Relaxed surfaces of MoO2 (I4/m)

Miller indices refer to the conventional cell with roughly a = 10.2 Å, c = 8.7 Å. A slab's termination, or an adsorbate's site, needn't be the most stable one. Unless it was free, the lattice is the bulk crystal's, which may come from another functional.

A (310) slab (48 Mo and 96 O atoms), relaxed in r2SCAN:
144
Lattice="8.8146 0 0 -4.4073 15.974 0 0 0 27.1704" pbc="T T F"
O -3.656 15.012 6.593
O -0.641 15.247 6.616
O 2.2 15.45 7.314
O 0.796 11.18 7.533
O -2.149 11.252 7.57
O 3.742 11.431 7.591
O 5.206 6.306 7.994
O -0.687 6.409 7.995
O 2.293 6.379 7.99
Mo -3.37 14.946 8.235
Mo -0.927 15.033 8.245
Mo -0.708 10.149 8.385
Mo 2.361 10.23 8.422
O 0.82 8.708 8.537
Mo 5.142 10.25 8.452
O -2.165 8.754 8.553
O 3.726 8.755 8.586
Mo 0.809 6.833 8.816
O -0.638 13.271 8.969
Mo 2.208 15.142 8.957
O -3.576 13.257 9.091
O 2.22 13.338 9.101
Mo 3.963 6.887 9.307
Mo 6.451 6.916 9.306
O 2.253 0.167 9.381
O 3.874 15.819 9.433
Mo 0.695 11.801 9.525
O 0.624 15.896 9.504
Mo -2.031 11.837 9.6
Mo 3.737 11.896 9.607
O 0.795 5.191 10.009
O 6.709 5.158 10.241
O 3.703 5.151 10.252
O -0.659 10.498 10.33
O 2.254 10.682 10.342
O 2.175 7.246 10.419
O -0.581 7.253 10.421
O 5.204 10.726 10.373
O 0.751 1.949 10.596
O 5.197 7.786 10.637
O 6.716 1.788 10.955
O 3.682 1.904 10.951
Mo 2.029 0.572 11.317
Mo 5.21 5.897 11.257
O 0.752 12.786 11.333
Mo 8.365 0.565 11.388
Mo -0.439 5.694 11.544
Mo 2.026 5.685 11.55
O -2.099 12.798 11.459
O 3.727 12.83 11.457
Mo 5.134 0.78 11.564
O 2.233 15.276 11.643
O -3.587 15.129 11.848
O -0.671 15.334 11.84
O -0.586 3.85 12.171
O 2.16 3.861 12.177
O 5.218 4.022 12.209
Mo 0.772 2.417 12.553
Mo 2.055 13.473 12.631
O 3.696 6.318 12.662
O 6.709 6.325 12.661
Mo -3.586 13.158 12.747
Mo -0.465 13.507 12.652
Mo 6.457 2.637 12.799
Mo 3.942 2.657 12.802
O 0.791 6.414 12.869
O 2.342 1.364 13.126
O 8.064 1.307 13.188
O 5.214 11.267 13.421
O 5.192 1.261 13.536
O 2.281 11.713 13.537
O -0.69 11.742 13.569
O 5.202 8.419 13.763
O 3.712 13.908 13.813
O -2.125 13.924 13.861
O 0.819 14.386 13.955
O -0.748 8.345 14.14
O 2.336 8.341 14.139
O 0.794 3.257 14.413
Mo 3.948 7.028 14.476
Mo 6.457 7.03 14.477
O 6.708 3.341 14.604
O 3.686 3.362 14.616
Mo 0.815 12.487 14.642
Mo 0.793 7.263 14.739
Mo 3.946 12.136 14.74
Mo -2.347 12.14 14.753
O 5.202 5.641 15.048
O -0.583 5.816 15.093
O 2.169 5.817 15.095
O 0.798 10.523 15.502
O -2.167 10.313 15.565
O 3.759 10.315 15.551
Mo -0.44 3.994 15.724
Mo 2.026 3.998 15.727
Mo 5.204 8.851 15.772
Mo 5.199 3.786 16.022
Mo -0.452 9.088 15.962
Mo 2.043 9.088 15.962
O -0.654 12.832 15.964
O 2.259 12.837 15.956
O 5.195 12.806 16.072
O -2.08 7.781 16.328
O 3.671 7.783 16.327
O 5.198 1.902 16.655
O 0.796 7.7 16.705
O -0.578 2.448 16.879
O 2.165 2.451 16.879
O 3.699 4.534 17.026
O 6.703 4.531 17.021
O -2.146 14.986 17.013
O 3.737 14.999 17.013
O 0.794 15.096 16.972
O 0.79 4.52 17.265
O 5.203 9.545 17.811
Mo -0.612 13.838 17.772
Mo 2.207 13.847 17.775
O -0.69 9.631 17.879
O 2.273 9.644 17.878
Mo -3.618 13.824 17.87
Mo 3.955 2.794 17.98
Mo 6.445 2.793 17.979
O -2.129 12.413 18.396
O 0.812 12.39 18.449
O 3.718 12.411 18.406
Mo 0.793 2.931 18.47
O 3.708 0.957 18.738
O 6.693 0.958 18.738
O 0.797 1.023 18.77
Mo -2.218 10.594 18.792
Mo 3.814 10.593 18.794
Mo 0.787 10.593 18.888
Mo -2.167 15.494 18.924
Mo 0.792 15.51 18.906
Mo 3.76 15.502 18.925
O -0.702 3.332 19.301
O 2.288 3.335 19.3
O 5.201 3.4 19.286
O -3.613 14.413 19.84
O -0.675 14.472 19.795
O 2.265 14.478 19.794
O -2.165 10.109 20.384
O 3.751 10.11 20.386
O 0.796 10.114 20.48

A (310) slab (48 Mo and 96 O atoms), relaxed in r2SCAN:
144
Lattice="8.8146 0 0 -4.4073 15.974 0 0 0 27.1704" pbc="T T F"
O -3.654 15.007 6.598
O -0.639 15.241 6.622
O 2.201 15.448 7.32
O 0.797 11.183 7.536
O -2.148 11.254 7.572
O 3.743 11.428 7.593
O 5.206 6.304 7.992
O -0.686 6.406 7.994
O 2.292 6.378 7.989
Mo -3.37 14.944 8.239
Mo -0.926 15.03 8.252
Mo -0.708 10.149 8.385
Mo 2.36 10.229 8.424
O 0.82 8.706 8.537
Mo 5.145 10.249 8.453
O -2.164 8.752 8.552
O 3.726 8.754 8.585
Mo 0.809 6.832 8.816
O -0.637 13.269 8.976
Mo 2.208 15.139 8.963
O -3.577 13.255 9.096
O 2.219 13.335 9.106
Mo 3.963 6.887 9.306
Mo 6.451 6.914 9.305
O 2.253 0.167 9.384
O 3.875 15.819 9.436
Mo 0.697 11.798 9.53
O 0.622 15.894 9.507
Mo -2.032 11.835 9.603
Mo 3.737 11.892 9.611
O 0.796 5.188 10.009
O 6.709 5.157 10.24
O 3.703 5.15 10.252
O -0.659 10.496 10.331
O 2.255 10.676 10.344
O 2.176 7.244 10.418
O -0.581 7.251 10.42
O 5.205 10.721 10.375
O 0.751 1.949 10.599
O 5.198 7.785 10.635
O 6.715 1.787 10.957
O 3.683 1.903 10.954
Mo 2.03 0.571 11.32
Mo 5.211 5.897 11.256
O 0.75 12.783 11.34
Mo 8.365 0.564 11.39
Mo -0.441 5.691 11.542
Mo 2.027 5.682 11.548
O -2.093 12.793 11.461
O 3.724 12.825 11.456
Mo 5.134 0.777 11.567
O 2.233 15.274 11.64
O -3.586 15.127 11.848
O -0.671 15.333 11.844
O -0.588 3.85 12.173
O 2.161 3.861 12.179
O 5.219 4.021 12.21
Mo 0.772 2.416 12.556
Mo 2.056 13.47 12.634
O 3.697 6.318 12.66
O 6.709 6.326 12.658
Mo -3.581 13.155 12.745
Mo -0.463 13.503 12.661
Mo 6.457 2.635 12.8
Mo 3.943 2.656 12.804
O 0.79 6.414 12.864
O 2.342 1.365 13.13
O 8.063 1.307 13.19
O 5.219 11.264 13.417
O 5.191 1.26 13.539
O 2.269 11.707 13.534
O -0.685 11.744 13.58
O 5.203 8.423 13.765
O 3.713 13.905 13.802
O -2.127 13.926 13.864
O 0.823 14.387 13.96
O -0.748 8.348 14.137
O 2.337 8.338 14.137
O 0.793 3.257 14.416
Mo 3.95 7.03 14.475
Mo 6.457 7.033 14.476
O 6.704 3.341 14.607
O 3.689 3.365 14.617
Mo 0.792 7.262 14.733
Mo 3.944 12.132 14.733
Mo 0.822 12.493 14.655
Mo -2.355 12.145 14.759
O 5.206 5.643 15.044
O -0.585 5.813 15.087
O 2.17 5.815 15.089
O 3.757 10.309 15.547
O 0.803 10.523 15.519
O -2.168 10.315 15.571
Mo -0.442 3.994 15.728
Mo 2.027 4 15.728
Mo 5.204 8.855 15.776
O 2.312 12.839 15.948
Mo 5.202 3.789 16.02
Mo -0.451 9.085 15.963
Mo 2.044 9.08 15.961
O -0.686 12.805 15.954
O 5.161 12.833 16.066
O -2.078 7.782 16.329
O 3.673 7.78 16.329
O 5.187 1.909 16.667
O 0.795 7.692 16.698
O -0.585 2.445 16.875
O 2.175 2.452 16.877
O 6.705 4.535 17.02
O 3.702 4.552 17.019
O 0.801 14.945 16.975
O -2.159 14.987 17.014
O 3.738 15.163 17.021
O 0.79 4.513 17.258
O 5.206 9.565 17.81
Mo -0.69 13.793 17.774
Mo 2.369 13.85 17.777
O -0.679 9.62 17.885
O 2.266 9.62 17.882
Mo -3.707 13.877 17.856
Mo 3.958 2.83 17.985
Mo 6.445 2.794 17.984
O 0.838 12.414 18.338
O -2.198 12.425 18.369
Mo 0.798 2.892 18.472
O 3.746 12.405 18.466
O 3.722 0.977 18.742
O 0.813 1.019 18.778
O 6.65 0.97 18.755
Mo -2.198 10.61 18.784
Mo 3.789 10.559 18.82
Mo 0.794 10.639 18.85
Mo -2.055 15.485 18.925
Mo 0.73 15.456 18.886
Mo 3.7 15.55 18.959
O -0.695 3.324 19.291
O 2.284 3.353 19.291
O 5.204 3.427 19.289
O -0.67 14.307 19.78
O -3.608 14.541 19.834
O 2.25 14.474 19.796
O 3.764 10.012 20.388
O -2.171 10.127 20.377
O 0.805 10.224 20.462

A (001) slab (36 Mo and 72 O atoms), relaxed in r2SCAN:
108
Lattice="10.1029 0 0 0 10.1029 0 0 0 26.4309" pbc="T T F"
O 8.16 1.729 7.248
O 1.729 1.943 7.248
O 8.374 8.16 7.248
O 1.943 8.374 7.248
O 5.44 1.711 7.364
O 1.711 4.663 7.364
O 8.392 5.44 7.364
O 4.663 8.392 7.364
Mo 3.6 1.747 7.7
Mo 8.356 3.6 7.7
Mo 1.747 6.503 7.7
Mo 6.503 8.356 7.7
Mo 6.922 1.833 8.716
Mo 1.833 3.181 8.716
Mo 8.27 6.922 8.716
Mo 3.181 8.27 8.716
O 3.874 3.329 8.801
O 6.774 3.874 8.801
O 3.329 6.229 8.801
O 6.229 6.774 8.801
O 3.391 0.275 8.854
O 9.828 3.391 8.854
O 0.275 6.712 8.854
O 6.712 9.828 8.854
Mo 3.556 1.811 10.128
Mo 8.292 3.556 10.128
Mo 1.811 6.547 10.128
Mo 6.547 8.292 10.128
O 8.079 1.544 10.308
O 5.48 1.651 10.289
O 1.544 2.024 10.308
O 1.651 4.623 10.289
O 8.452 5.48 10.289
O 8.559 8.079 10.308
O 4.623 8.452 10.289
O 2.024 8.559 10.308
O 3.482 3.143 11.704
O 6.96 3.482 11.704
O 3.143 6.621 11.704
O 6.621 6.96 11.704
O 3.36 0.486 11.769
O 9.617 3.36 11.769
O 0.486 6.743 11.769
O 6.743 9.617 11.769
Mo 6.796 1.466 11.949
Mo 1.466 3.307 11.949
Mo 8.636 6.796 11.949
Mo 3.307 8.636 11.949
O 8.348 1.196 13.215
O 5.312 1.646 13.215
O 1.196 1.755 13.215
Mo 3.201 1.92 13.215
Mo 8.183 3.201 13.215
O 1.646 4.791 13.215
O 8.457 5.312 13.215
Mo 1.92 6.902 13.215
Mo 6.902 8.183 13.215
O 8.907 8.348 13.215
O 4.791 8.457 13.215
O 1.755 8.907 13.215
Mo 6.796 1.466 14.482
Mo 1.466 3.307 14.482
Mo 8.636 6.796 14.482
Mo 3.307 8.636 14.482
O 3.36 0.486 14.662
O 3.482 3.143 14.727
O 9.617 3.36 14.662
O 6.96 3.482 14.727
O 3.143 6.621 14.727
O 0.486 6.743 14.662
O 6.621 6.96 14.727
O 6.743 9.617 14.662
O 8.079 1.544 16.123
O 5.48 1.651 16.142
O 1.544 2.024 16.123
O 1.651 4.623 16.142
O 8.452 5.48 16.142
O 8.559 8.079 16.123
O 4.623 8.452 16.142
O 2.024 8.559 16.123
Mo 3.556 1.811 16.303
Mo 8.292 3.556 16.303
Mo 1.811 6.547 16.303
Mo 6.547 8.292 16.303
O 3.391 0.275 17.577
O 3.874 3.329 17.63
O 9.828 3.391 17.577
O 6.774 3.874 17.63
O 3.329 6.229 17.63
O 0.275 6.712 17.577
O 6.229 6.774 17.63
O 6.712 9.828 17.577
Mo 6.922 1.833 17.715
Mo 1.833 3.181 17.715
Mo 8.27 6.922 17.715
Mo 3.181 8.27 17.715
Mo 3.6 1.747 18.731
Mo 8.356 3.6 18.731
Mo 1.747 6.503 18.731
Mo 6.503 8.356 18.731
O 5.44 1.711 19.067
O 1.711 4.663 19.067
O 8.392 5.44 19.067
O 4.663 8.392 19.067
O 8.16 1.729 19.183
O 1.729 1.943 19.183
O 8.374 8.16 19.183
O 1.943 8.374 19.183

A (121) slab (36 Mo and 72 O atoms), relaxed in r2SCAN:
108
Lattice="8.3939 0 0 1.4517 13.3288 0 0 0 27.0913" pbc="T T F"
O 4.379 2.37 6.963
O 5.081 7.108 6.978
O 6.548 12.209 7.124
O 7.928 7.482 7.422
Mo 4.807 0.624 7.568
O 5.024 9.689 7.64
Mo 3.832 8.318 7.893
Mo 6.475 8.335 7.975
O 2.225 9.48 8.231
O 6.602 0.61 8.279
O 4.203 4.857 8.451
O 7.69 9.893 8.626
Mo 8.029 11.864 8.624
O 6.852 5.285 8.672
Mo 4.078 2.932 8.825
O 1.352 5.407 8.76
Mo 5.081 6.418 8.937
O 3.505 0.903 8.969
Mo 8.28 6.451 9.434
O 1.44 11.981 9.395
Mo 9.435 9.982 9.538
O 5.761 3.026 9.694
O 3.678 7.647 9.682
O 6.523 7.662 9.765
Mo 5.291 1.084 9.912
O 8.442 3.115 10.072
O 0.968 7.961 10.065
O 6.795 12.229 10.078
O 2.764 3.212 10.171
Mo 7.074 4.478 10.435
Mo 1.219 4.7 10.531
O 5.347 5.488 10.861
O 7.102 0.773 11.027
O 2.625 9.818 10.968
Mo 8.549 12.096 11.007
O 1.452 0.782 11.063
O 8.205 5.884 11.35
O 2.543 5.865 11.371
Mo 2.541 7.927 11.412
O 8.535 10.19 11.381
O 4.299 1.17 11.591
Mo 8.438 1.995 11.846
Mo 2.572 2.187 11.997
O 6.867 3.4 12.188
O 1.233 3.529 12.367
O 4.22 7.644 12.366
O 1.696 12.027 12.364
Mo 4.327 5.546 12.517
O 3.969 3.626 12.642
O 4.515 12.298 12.688
Mo 1.693 9.91 12.767
O 7.42 12.358 12.758
Mo 1.353 0.172 12.971
O 1.237 7.961 12.957
Mo 4.521 0.152 13.461
O 6.089 5.692 13.474
O 8.3 1.295 13.673
O 2.811 1.355 13.744
Mo 5.633 3.743 13.664
O 3.358 10.027 13.789
Mo 2.999 8.107 13.914
O 5.63 1.626 14.068
O 3.106 6.009 14.065
O 6.094 10.124 14.065
O 8.854 10.253 14.243
Mo 4.754 11.466 14.435
Mo 7.282 11.658 14.586
O 3.027 12.483 14.841
Mo 4.786 5.726 15.019
O 7.185 3.463 15.05
O 4.784 7.788 15.06
O 7.516 7.768 15.081
Mo 7.17 1.558 15.425
O 5.874 12.87 15.369
O 8.619 12.88 15.405
O 4.702 3.835 15.463
O 1.979 8.164 15.571
Mo 6.108 8.953 15.9
Mo 8.646 9.175 15.996
O 4.563 10.44 16.261
O 0.531 1.424 16.354
O 6.359 5.692 16.366
O 7.279 10.537 16.36
Mo 2.035 12.569 16.52
O 0.804 5.991 16.667
O 3.649 6.006 16.749
O 1.566 10.627 16.737
Mo 6.285 3.67 16.894
O 5.886 1.672 17.037
Mo 7.441 7.202 16.998
Mo 2.245 7.234 17.494
O 3.821 12.75 17.463
Mo 3.249 10.72 17.606
O 5.974 8.246 17.671
Mo 7.691 1.789 17.808
O 8.03 3.76 17.805
O 8.869 8.368 17.76
O 3.123 8.796 17.98
O 5.102 4.174 18.201
O 9.118 13.043 18.153
Mo 0.851 5.318 18.456
Mo 3.495 5.335 18.538
O 2.302 3.964 18.793
Mo 2.518 13.028 18.864
O 7.793 6.171 19.01
O 0.779 1.443 19.307
O 2.246 6.545 19.453
O 2.949 11.283 19.469
